Relaxed structures: P4/mmm NbRu(101) on Fm-3m Pd(110)

3 cells of NbRu(101) on 4 of Pd(110), with [1-1-1] along [1-10]; the film is strained by +4.7% and −1.3% in the plane and −2.1% along its normal. The learned potential PET-MAD placed the film on the substrate, for up to three pairs of terminations. DFT then relaxed up to 6 Å on each side of the interface, with the rest of the substrate held and the rest of the film rigid, and the same atoms of each slab alone.

The strained slab of P4/mmm NbRu(101) alone (18 Nb and 18 Ru atoms), relaxed in r2SCAN+rVV10:
36
Lattice="5.5115 0 0 0 7.7944 0 0 0 25.6" pbc="T T F"
Nb 2.757 1.969 7.203
Nb 4.594 4.567 7.203
Nb 0.919 7.165 7.203
Ru 0.001 1.969 7.463
Ru 1.838 4.567 7.463
Ru 3.676 7.166 7.463
Nb 4.591 0.671 9.441
Nb 0.917 3.269 9.441
Nb 2.754 5.867 9.441
Ru 1.832 0.668 9.476
Ru 3.669 3.266 9.476
Ru 5.507 5.864 9.476
Ru 5.503 1.972 11.64
Ru 1.829 4.57 11.64
Ru 3.666 7.168 11.64
Nb 2.751 1.97 11.737
Nb 4.588 4.569 11.737
Nb 0.914 7.167 11.737
Ru 1.856 0.654 13.895
Nb 4.612 0.654 13.895
Nb 0.938 3.252 13.895
Ru 3.693 3.252 13.895
Ru 0.019 5.851 13.895
Nb 2.775 5.851 13.895
Ru 0.056 1.931 16.15
Nb 2.806 1.938 16.116
Ru 1.893 4.529 16.15
Nb 4.643 4.537 16.116
Nb 0.969 7.135 16.116
Ru 3.73 7.127 16.15
Ru 1.903 0.624 18.149
Ru 3.74 3.222 18.149
Ru 0.066 5.82 18.149
Nb 4.645 0.648 18.352
Nb 0.97 3.247 18.352
Nb 2.808 5.845 18.352
